Relaxed surfaces of Ag2HgGeTeS3 (Cm)

Miller indices refer to the conventional cell with roughly a = 8.5 Å, b = 8.3 Å, c = 7.2 Å, beta = 125.4°. A slab's termination, or an adsorbate's site, needn't be the most stable one. Unless it was free, the lattice is the bulk crystal's, which may come from another functional.

A (001) slab (6 Ag, 3 Ge, 3 Hg, 9 S and 3 Te atoms), relaxed in r2SCAN+rVV10 with the first 13 atoms held:
24
Lattice="5.7483 0 0 -0.2421 5.7432 0 0 0 32.1343" pbc="T T F"
Te -0.054 5.562 11.667
Ag 1.432 1.935 13.111
Ag 3.633 4.231 13.111
S 2.848 0.307 14.49
S 5.319 2.885 14.49
Ge 4.221 1.464 15.838
Hg 1.261 4.302 15.931
S 5.544 0.196 17.087
Te 2.835 2.793 17.578
Ag 0.773 1.461 19.023
Ag 4.079 4.909 19.023
S 2.46 0.115 20.402
S 5.495 3.281 20.402
Ag 1.415 1.409 8.253
S -0.084 3.2 8.532
S 2.692 5.384 8.513
Hg 4.405 1.348 9.93
Ge 1.352 4.252 9.919
S 2.65 2.939 11.185
Ge 1.147 4.422 21.732
Hg 4.181 1.52 21.873
S 2.707 3.48 22.999
Te 5.291 5.473 23.55
Ag 1.388 1.709 23.7

A (010) slab (6 Ag, 3 Ge, 3 Hg, 9 S and 3 Te atoms), relaxed in r2SCAN+rVV10 with the first 8 atoms held:
24
Lattice="7.1387 0 0 -2.4864 6.8721 0 0 0 25.9272" pbc="T T F"
S 2.261 0.873 11.178
Ag 4.567 6.738 11.374
Ge 3.484 0.275 12.964
S 5.546 1.092 12.964
Hg -1.224 3.699 12.964
Te 1.363 4.582 12.964
Ag 4.567 6.738 14.554
S 2.261 0.873 14.749
S 4.926 4.47 7.079
Ag 2.726 4.212 7.807
Te 6.382 1.125 8.663
Ge -1.299 3.697 8.872
S 0.769 4.607 9.046
Hg 4.038 0.215 9.508
Ag 2.323 3.336 10.609
S 4.695 4.263 10.761
S 4.695 4.263 15.166
Ag 2.323 3.336 15.318
Hg 4.038 0.215 16.42
S 0.769 4.607 16.881
Ge -1.299 3.697 17.055
Te 6.382 1.125 17.264
Ag 2.726 4.212 18.12
S 4.926 4.47 18.848

A (001) slab (6 Ag, 3 Ge, 3 Hg, 9 S and 3 Te atoms), relaxed in r2SCAN+rVV10 with the first 11 atoms held:
24
Lattice="5.7483 0 0 -0.2421 5.7432 0 0 0 30.6899" pbc="T T F"
Te -0.054 5.562 11.667
Ag 1.432 1.935 13.111
Ag 3.633 4.231 13.111
S 2.848 0.307 14.49
S 5.319 2.885 14.49
Ge 4.221 1.464 15.838
Hg 1.261 4.302 15.931
S 5.544 0.196 17.087
Te 2.835 2.793 17.578
Ag 0.773 1.461 19.023
Ag 4.079 4.909 19.023
Ag 0.891 1.063 7.5
Ag 4.481 4.808 7.5
S -0.022 3.022 8.463
S 2.486 5.638 8.463
Ge 1.32 4.246 9.877
Hg 4.345 1.345 10.067
S 2.647 2.973 11.129
S 2.468 0.128 20.343
S 5.483 3.272 20.343
Ge 1.119 4.438 21.677
Hg 3.995 1.68 22.012
S 2.349 3.259 23.059
Te 5.698 0.049 23.376

A (110) slab (12 Ag, 6 Ge, 6 Hg, 18 S and 6 Te atoms), relaxed in r2SCAN+rVV10 with the first 22 atoms held:
48
Lattice="7.1387 0 0 -2.4864 10.5132 0 0 0 30.0021" pbc="T T F"
S 4.588 4.476 11.429
S -0.225 9.733 11.429
Hg 5.915 2.418 12.401
Hg 1.102 7.675 12.401
Te 1.363 2.995 13.069
Te 3.689 8.251 13.069
Ag 2.241 0.351 13.661
Ag 4.567 5.608 13.661
S 4.588 1.157 14.295
S -0.225 6.414 14.295
Ge 0.998 4.672 15.01
Ge 3.324 9.928 15.01
S 3.06 5.206 15.628
S -1.753 10.462 15.628
Ag 4.567 3.201 15.74
Ag -0.245 8.458 15.74
S -0.225 3.711 16.63
S 2.101 8.968 16.63
Hg 1.102 1.653 17.601
Hg 3.428 6.91 17.601
Te 3.689 2.23 18.269
Te -1.123 7.487 18.269
Te 5.971 4.154 7.532
Te 1.32 9.521 7.53
Hg -0.906 8.267 8.098
S 2.357 2.058 8.936
Ag 1.907 7.237 8.86
Ag -0.088 2.138 8.989
S 4.433 7.166 9.193
Ge 5.758 5.31 9.72
Ge 3.417 0.372 9.824
S 5.544 0.747 10.411
Ag 2.213 3.923 10.529
S 0.67 5.928 10.491
Ag 4.541 9.278 10.616
Ag -0.449 4.843 18.898
Ag 2.118 10.1 18.927
S 2.054 5.64 19.445
S 7 0.389 19.498
Ge 3.388 3.974 20.173
Ge -1.562 9.037 20.308
Ag -0.203 2.554 20.706
Ag 2.803 7.439 20.848
S 0.67 9.296 20.905
S 5.363 4.428 21.006
Hg 2.772 0.995 21.57
S 2.082 3.206 21.887
S 4.526 8.506 22.096

A (111) slab (8 Ag, 4 Ge, 4 Hg, 12 S and 4 Te atoms), relaxed in r2SCAN+rVV10 with the first 13 atoms held:
32
Lattice="5.7483 0 0 2.6173 10.364 0 0 0 26.5011" pbc="T T F"
Ge 4.174 2.797 10.779
S 3.076 0.862 11.076
Ag 7.379 9.334 11.44
Te 5.318 7.416 11.867
Hg 6.892 5.237 12.359
S 5.547 2.979 12.546
Ag 1.215 0.855 12.749
S 2.609 9.269 13.752
Ge 3.932 7.515 14.054
S 2.834 5.579 14.351
Ag 4.52 3.687 14.716
Te 2.458 1.77 15.143
Hg 6.65 9.954 15.635
S 5.52 9.943 7.166
S 5.909 6.351 7.456
Ge 6.542 8.313 8.059
Te 5.299 2.465 8.455
Ag 1.17 4.618 8.887
Hg 1.539 0.702 8.978
S 2.571 8.516 9.276
Ag 4.289 6.553 9.36
S 2.977 4.656 10.515
S 5.371 7.666 15.782
Ag 1.55 5.898 16.537
S 5.663 3.751 16.912
Ge 1.084 1.858 17.353
Ag 3.655 7.761 17.511
S 2.64 10.232 17.599
Hg 3.75 4.454 18.331
Ag 3.915 0.805 18.696
S 2.136 2.218 19.246
Te 2.155 6.389 19.209
